Relaxed structures: I41/amd HfSiO4(101) on R-3m Sr3V2O8(01-15)

2 cells of HfSiO4(101) on 1 of Sr3V2O8(01-15), with [1-1-1] along [2-1-10]; the film is strained by +2.8% and −2.1% in the plane and +0.3% along its normal. The learned potential PET-MAD placed the film on the substrate, for up to three pairs of terminations. DFT then relaxed up to 6 Å on each side of the interface, with the rest of the substrate held and the rest of the film rigid, and the same atoms of each slab alone.

The interface (20 Hf, 128 O, 20 Si, 18 Sr and 12 V atoms), relaxed in r2SCAN+rVV10:
198
Lattice="5.5787 0 0 -2.7894 10.4826 0 0 0 53.76" pbc="T T F"
O -0.013 1.2 6.851
O 1.436 4.279 7.167
O 4.142 4.297 7.164
O 2.77 8.901 7.491
Sr 2.799 2.402 8.035
V 0.001 4.619 7.978
Sr 2.789 6.345 7.978
V -0.002 0.079 8.054
Sr 0.006 8.785 8.24
O 0.014 6.346 8.254
O 1.433 0.365 8.992
O 4.162 0.375 9.016
O -0.008 3.799 9.484
O 2.785 5.167 10.038
O -1.394 8.023 10.118
O 1.366 8.046 10.145
O 2.784 2.382 10.588
Sr 0.001 1.986 11.079
Sr -0.003 6.054 11.079
V 2.787 8.283 11.065
V 2.788 3.981 11.243
Sr -0.002 10.318 11.22
O 2.801 9.907 11.626
O 1.394 4.191 12.209
O 4.185 4.191 12.209
O 2.789 7.207 12.364
O 0 8.746 13.032
O 1.394 1.278 13.187
O 4.185 1.278 13.187
O 0 6.046 13.755
V 2.789 1.523 14.152
Sr 2.789 5.664 14.215
Sr 2.789 9.832 14.245
Sr 0 3.517 14.274
V 0 7.658 14.337
O 2.789 3.135 14.734
O -1.395 7.902 15.302
O 1.395 7.902 15.302
O 2.789 0.435 15.457
O 0 1.974 16.126
O 1.395 4.99 16.28
O 4.183 4.99 16.28
O 2.789 9.757 16.848
V 0 5.234 17.245
Sr 2.789 3.06 17.338
Sr 0 9.375 17.308
V 0 0.887 17.431
Sr 2.789 7.229 17.368
O 0 6.846 17.828
O 1.395 1.131 18.396
O 4.183 1.131 18.396
O 0 4.146 18.55
O 2.789 5.685 19.219
O 1.418 8.673 19.388
O -1.425 8.785 19.421
O 2.879 3.003 19.944
Sr 2.773 0.417 20.355
Sr 0.003 2.609 20.369
Sr -0.095 6.805 20.421
V 2.761 8.932 20.432
V 2.773 4.616 20.534
O 5.463 0.067 21.071
O 1.277 4.737 21.378
O 4.136 4.877 21.515
O 2.846 7.783 21.661
O 0.099 9.083 21.889
O 1.688 1.838 22.343
O 4.469 2.329 22.696
O -0.101 6.724 23.296
V 2.931 2.208 23.431
Sr 0.085 4.349 23.415
V 0.139 8.405 23.397
Sr 0.108 0.312 23.721
O 2.457 3.748 24.273
O 1.588 8.757 24.322
O 3.095 0.915 24.434
O -1.067 9.023 24.405
Sr 3.208 6.927 24.573
O 3.902 5.199 26.218
O 1.183 2.056 26.319
Hf 2.403 3.668 26.344
O -0.192 7.309 26.344
Hf 0.854 9.098 26.284
O 2.412 10.457 26.33
O 2.471 7.756 26.705
O 3.975 2.509 26.794
O 0.893 4.926 26.953
Si -0.444 5.882 27.049
Si 0.846 0.682 27.105
O -0.601 10.199 27.173
Si 2.428 7.873 28.302
Si 3.863 2.63 28.383
O 1.143 8.88 28.407
O 2.566 3.628 28.472
O -0.594 5.922 28.699
O 0.733 0.754 28.758
O 2.21 6.484 29.114
O -1.832 8.408 29.094
O 3.594 1.255 29.18
O -0.412 3.193 29.154
Hf 1.08 4.697 29.436
Hf -0.337 9.947 29.406
Hf -0.219 1.438 30.538
Hf -1.615 6.693 30.501
O -0.08 8.182 30.835
O 1.312 2.948 30.859
O 2.831 4.9 30.86
O 1.44 10.129 30.856
O 1.485 0.165 31.117
O 0.093 5.42 31.111
O 3.942 2.54 31.617
Si 2.628 3.484 31.624
O 2.548 7.781 31.617
Si 1.234 8.725 31.624
Si 1.376 0.269 32.741
O 0.06 1.209 32.746
Si -0.018 5.51 32.741
O -1.335 6.45 32.746
O 2.51 3.583 33.245
O 1.115 8.825 33.245
O 2.696 0.804 33.528
O 1.301 6.045 33.528
O -0.238 4.13 33.553
O -1.633 9.371 33.553
Hf 4.235 2.304 33.834
Hf 2.84 7.545 33.834
Hf 1.533 4.317 34.955
Hf 0.138 9.559 34.955
O 0.427 2.49 35.235
O -0.968 7.732 35.235
O 4.464 0.576 35.261
O 3.069 5.818 35.261
O 3.26 3.041 35.544
O 1.865 8.282 35.544
O 1.52 0.168 36.041
Si 0.206 1.111 36.048
O 0.125 5.409 36.041
Si -1.189 6.353 36.048
Si 3.138 3.138 37.164
O 1.822 4.078 37.17
Si 1.743 8.379 37.164
O 0.427 9.319 37.17
O 0.088 1.211 37.669
O -1.307 6.452 37.669
O 2.918 1.758 37.976
O 4.458 3.673 37.952
O 1.524 6.999 37.976
O 3.063 8.914 37.952
Hf 0.418 5.173 38.258
Hf -0.977 10.414 38.258
Hf 4.689 1.945 39.379
Hf 3.295 7.186 39.379
O 3.583 0.118 39.658
O 0.646 3.445 39.685
O 2.188 5.359 39.658
O -0.748 8.687 39.685
O 0.838 0.668 39.967
O -0.557 5.91 39.967
O 3.281 3.037 40.464
Si 1.968 3.981 40.472
O 1.887 8.278 40.464
Si 0.573 9.222 40.472
Si 0.716 0.765 41.588
O 4.978 1.706 41.594
Si -0.679 6.007 41.588
O 3.583 6.947 41.594
O 1.849 4.08 42.093
O 0.455 9.321 42.093
O 2.028 1.306 42.362
O -0.885 4.597 42.352
O 0.633 6.547 42.362
O -2.28 9.838 42.352
Hf 3.554 2.808 42.694
Hf 2.16 8.049 42.694
Hf 0.903 4.773 43.796
Hf -0.492 10.014 43.796
O 3.766 1.064 44.061
O -0.274 3.013 44.059
O 2.371 6.306 44.061
O -1.668 8.255 44.059
O 2.568 3.505 44.498
O 1.174 8.746 44.498
O 0.779 0.641 44.745
O -0.616 5.883 44.745
Si 5.04 1.646 44.867
Si 3.645 6.887 44.867
O 1.121 4.586 46.107
O -0.273 9.828 46.107
Si 2.451 3.58 46.185
Si 1.057 8.821 46.185
O 4.96 1.729 46.449
O 3.565 6.97 46.449
Hf 0.956 0.491 46.76
Hf -0.439 5.732 46.76
O 2.049 2.187 46.897
O 3.716 4.297 46.889
O 0.655 7.428 46.897
O 2.321 9.538 46.889

The strained slab of I41/amd HfSiO4(101) alone (20 Hf, 80 O and 20 Si atoms), relaxed in r2SCAN+rVV10:
120
Lattice="5.5787 0 0 -2.7894 10.4826 0 0 0 33.6" pbc="T T F"
O 1.297 2.066 6.5
O 3.815 5.202 6.512
O -0.098 7.307 6.5
O 2.42 10.444 6.513
Hf 2.389 3.765 6.643
Hf 0.995 9.006 6.643
O 3.961 2.532 6.96
O 2.567 7.773 6.96
Si 0.898 0.674 7.224
Si -0.497 5.915 7.223
O 0.831 4.908 7.295
O -0.563 10.149 7.295
Si 3.883 2.61 8.543
Si 2.489 7.852 8.543
O 2.564 3.614 8.657
O 1.169 8.856 8.657
O 0.776 0.754 8.904
O -0.619 5.995 8.904
O 3.615 1.242 9.348
O -0.423 3.192 9.348
O 2.221 6.483 9.348
O -1.817 8.434 9.348
Hf 1.052 4.721 9.614
Hf -0.343 9.962 9.614
Hf -0.209 1.447 10.719
Hf -1.603 6.688 10.719
O 1.319 2.949 11.044
O -0.075 8.19 11.044
O 2.839 4.896 11.051
O 1.444 10.138 11.051
O 1.49 0.178 11.307
O 0.096 5.419 11.307
O 3.949 2.543 11.813
Si 2.635 3.487 11.82
O 2.554 7.785 11.813
Si 1.24 8.729 11.82
Si 1.383 0.272 12.936
O 0.066 1.212 12.942
Si -0.012 5.513 12.936
O -1.328 6.454 12.942
O 2.516 3.587 13.441
O 1.122 8.828 13.441
O 2.702 0.807 13.724
O -0.232 4.133 13.748
O 1.308 6.048 13.724
O -1.626 9.375 13.748
Hf 4.241 2.307 14.029
Hf 2.847 7.548 14.029
Hf 1.539 4.321 15.151
Hf 0.144 9.562 15.151
O 0.433 2.494 15.43
O -0.962 7.735 15.43
O 4.47 0.58 15.457
O 3.075 5.821 15.457
O 3.266 3.044 15.739
O 1.871 8.285 15.739
O 1.526 0.171 16.236
Si 0.212 1.115 16.244
O 0.131 5.412 16.236
Si -1.183 6.356 16.244
Si 3.144 3.141 17.36
O 1.828 4.081 17.366
Si 1.75 8.382 17.36
O 0.433 9.323 17.366
O 0.094 1.214 17.864
O -1.301 6.455 17.864
O 4.464 3.676 18.147
O 3.069 8.917 18.147
O 2.925 1.761 18.172
O 1.53 7.002 18.172
Hf 0.424 5.176 18.453
Hf -0.97 10.417 18.453
Hf 4.696 1.949 19.575
Hf 3.301 7.19 19.575
O 3.589 0.121 19.854
O 0.653 3.449 19.881
O 2.195 5.363 19.854
O -0.742 8.69 19.881
O 0.844 0.672 20.163
O -0.551 5.913 20.163
O 3.288 3.04 20.66
Si 1.974 3.984 20.667
O 1.893 8.281 20.66
Si 0.579 9.225 20.667
Si 0.722 0.769 21.784
O 4.984 1.709 21.79
Si -0.673 6.01 21.784
O 3.59 6.95 21.79
O 1.855 4.083 22.288
O 0.461 9.325 22.288
O -0.879 4.601 22.548
O -2.273 9.842 22.548
O 2.034 1.309 22.558
O 0.639 6.55 22.558
Hf 3.56 2.811 22.89
Hf 2.166 8.053 22.89
Hf 0.909 4.776 23.992
Hf -0.485 10.018 23.992
O 3.772 1.068 24.256
O -0.267 3.017 24.255
O 2.377 6.309 24.256
O -1.662 8.258 24.255
O 2.575 3.508 24.694
O 1.18 8.749 24.694
O 0.785 0.644 24.941
O -0.609 5.886 24.941
Si 5.046 1.649 25.062
Si 3.651 6.89 25.062
O 1.127 4.59 26.303
O -0.267 9.831 26.303
Si 2.457 3.583 26.381
Si 1.063 8.824 26.381
O 4.966 1.732 26.645
O 3.572 6.973 26.645
Hf 0.962 0.494 26.956
Hf -0.432 5.735 26.956
O 2.055 2.19 27.093
O 3.722 4.3 27.085
O 0.661 7.432 27.093
O 2.327 9.541 27.085
